Relaxed surfaces of K2VSbS3Se2 (P21/m)

Miller indices refer to the conventional cell with roughly a = 6.7 Å, b = 9.3 Å, c = 9.1 Å, beta = 110.6°. A slab's termination, or an adsorbate's site, needn't be the most stable one. Unless it was free, the lattice is the bulk crystal's, which may come from another functional.

A (011) slab with H added as an adsorbate (1 H, 8 K, 12 S, 4 Sb, 8 Se and 4 V atoms, net moment 1 μB), relaxed in r2SCAN+rVV10 with the first 18 atoms held:
37
Lattice="6.776 0 0 -2.8148 12.419 0 0 0 25.3108" pbc="T T F"
S -1.3 10.899 6.639
S 2.048 10.941 6.666
K 3.234 1.464 6.769
S 3.122 4.837 6.785
Sb 0.802 5.003 6.766
Se 0.252 7.602 6.774
K 3.637 8.083 7.1
Se -0.184 1.694 7.184
V 3.783 11.773 7.454
V 0.238 7.217 9.087
Se 0.15 4.889 9.327
K 0.442 10.879 9.618
Sb 6.073 1.618 9.81
Se 3.802 11.446 9.785
S 3.733 1.69 9.912
K 3.54 4.994 9.994
S 1.985 7.956 9.966
S -1.422 8.079 10.005
S 5.358 4.297 12.749
S 1.955 4.498 12.795
K 0.428 7.476 12.795
S -0.087 10.743 12.864
K 3.233 1.507 13.005
Sb -2.432 10.819 13.089
Se -0.143 0.983 13.355
Se 3.868 7.498 13.505
V 3.726 5.168 13.694
K 0.374 4.315 15.611
V 0.32 0.626 15.669
Se 4.067 10.673 15.743
S 2.275 1.299 16.038
Se 3.731 4.731 15.996
S 0.878 7.475 16.006
K 0.639 10.681 15.967
Sb 3.204 7.333 16.054
H 4.516 1.557 16.523
S 5.744 1.696 17.091

A (011) slab with H added as an adsorbate (1 H, 8 K, 12 S, 4 Sb, 8 Se and 4 V atoms, net moment 1 μB), relaxed in r2SCAN+rVV10 with the first 18 atoms held:
37
Lattice="6.776 0 0 -2.8148 12.419 0 0 0 25.3108" pbc="T T F"
S -1.3 10.899 6.639
S 2.048 10.941 6.666
K 3.234 1.464 6.769
S 3.122 4.837 6.785
Sb 0.802 5.003 6.766
Se 0.252 7.602 6.774
K 3.637 8.083 7.1
Se -0.184 1.694 7.184
V 3.783 11.773 7.454
V 0.238 7.217 9.087
Se 0.15 4.889 9.327
K 0.442 10.879 9.618
Sb 6.073 1.618 9.81
Se 3.802 11.446 9.785
S 3.733 1.69 9.912
K 3.54 4.994 9.994
S 1.985 7.956 9.966
S -1.422 8.079 10.005
K 0.313 7.383 12.734
S 1.917 4.5 12.829
S 5.415 4.459 12.777
S 0.237 10.718 12.938
Se 0.201 1.03 13.029
Sb -2.103 10.839 13.041
K 3.556 1.628 13.143
V 3.684 5.221 13.709
Se 3.675 7.677 13.75
V 0.227 0.741 15.359
K 0.296 4.352 15.595
Se 4.195 10.83 15.68
K 0.792 11.232 16.012
S 1.958 1.605 16.125
S 5.309 1.629 16.164
Se 3.681 4.973 16.181
S 0.948 7.799 16.187
Sb 3.48 7.503 16.277
H 0.728 7.56 17.494

A (011) slab (8 K, 12 S, 4 Sb, 8 Se and 4 V atoms), relaxed in r2SCAN+rVV10 with the first 18 atoms held:
36
Lattice="6.776 0 0 -2.8148 12.419 0 0 0 25.3108" pbc="T T F"
S -1.3 10.899 6.639
S 2.048 10.941 6.666
K 3.234 1.464 6.769
S 3.122 4.837 6.785
Sb 0.802 5.003 6.766
Se 0.252 7.602 6.774
K 3.637 8.083 7.1
Se -0.184 1.694 7.184
V 3.783 11.773 7.454
V 0.238 7.217 9.087
Se 0.15 4.889 9.327
K 0.442 10.879 9.618
Sb 6.073 1.618 9.81
Se 3.802 11.446 9.785
S 3.733 1.69 9.912
K 3.54 4.994 9.994
S 1.985 7.956 9.966
S -1.422 8.079 10.005
S 5.399 4.331 12.793
S 1.99 4.452 12.84
K 0.434 7.414 12.812
S 0.246 10.721 12.898
Se 0.177 0.968 13.023
Sb -2.093 10.795 13.001
K 3.534 1.532 13.192
Se 3.827 7.52 13.467
V 3.74 5.193 13.714
V 0.198 0.64 15.354
Se 4.159 10.719 15.626
K 0.345 4.329 15.701
Se 3.731 4.81 16.026
Sb 3.178 7.41 16.03
S 0.858 7.575 16.02
K 0.745 10.952 16.042
S 1.934 1.47 16.141
S 5.283 1.515 16.171

A (011) slab (8 K, 12 S, 4 Sb, 8 Se and 4 V atoms), relaxed in HSE06+D4 with the first 18 atoms held:
36
Lattice="6.776 0 0 -2.8148 12.419 0 0 0 25.3108" pbc="T T F"
S -1.3 10.899 6.639
S 2.048 10.941 6.666
K 3.234 1.464 6.769
S 3.122 4.837 6.785
Sb 0.802 5.003 6.766
Se 0.252 7.602 6.774
K 3.637 8.083 7.1
Se -0.184 1.694 7.184
V 3.783 11.773 7.454
V 0.238 7.217 9.087
Se 0.15 4.889 9.327
K 0.442 10.879 9.618
Sb 6.073 1.618 9.81
Se 3.802 11.446 9.785
S 3.733 1.69 9.912
K 3.54 4.994 9.994
S 1.985 7.956 9.966
S -1.422 8.079 10.005
S 5.371 4.36 12.82
K 0.452 7.487 12.823
S 1.998 4.512 12.87
S 0.185 10.771 12.904
Se 0.125 0.991 13.006
Sb -2.145 10.835 12.998
K 3.487 1.557 13.158
Se 3.845 7.55 13.468
V 3.739 5.233 13.727
V 0.169 0.667 15.328
Se 4.127 10.756 15.608
K 0.346 4.376 15.734
Se 3.734 4.856 16.03
Sb 3.205 7.444 16.015
S 0.891 7.603 16.002
K 0.708 10.949 16.028
S 1.897 1.484 16.096
S 5.286 1.543 16.155

A (011) slab with H added as an adsorbate (1 H, 8 K, 12 S, 4 Sb, 8 Se and 4 V atoms, net moment 1 μB), relaxed in HSE06+D4 with the first 18 atoms held:
37
Lattice="6.776 0 0 -2.8148 12.419 0 0 0 25.3108" pbc="T T F"
S -1.3 10.899 6.639
S 2.048 10.941 6.666
K 3.234 1.464 6.769
S 3.122 4.837 6.785
Sb 0.802 5.003 6.766
Se 0.252 7.602 6.774
K 3.637 8.083 7.1
Se -0.184 1.694 7.184
V 3.783 11.773 7.454
V 0.238 7.217 9.087
Se 0.15 4.889 9.327
K 0.442 10.879 9.618
Sb 6.073 1.618 9.81
Se 3.802 11.446 9.785
S 3.733 1.69 9.912
K 3.54 4.994 9.994
S 1.985 7.956 9.966
S -1.422 8.079 10.005
S 5.346 4.292 12.779
S 1.975 4.525 12.822
K 0.461 7.524 12.806
S -0.105 10.763 12.862
K 3.21 1.507 12.974
Sb -2.441 10.817 13.077
Se -0.159 0.959 13.314
Se 3.901 7.494 13.504
V 3.737 5.176 13.705
V 0.31 0.623 15.63
K 0.384 4.348 15.647
Se 4.056 10.674 15.712
K 0.622 10.658 15.942
S 2.242 1.304 15.996
Se 3.744 4.753 15.999
Sb 3.24 7.343 16.036
S 0.92 7.484 15.986
H 4.517 1.536 16.451
S 5.729 1.702 17.035
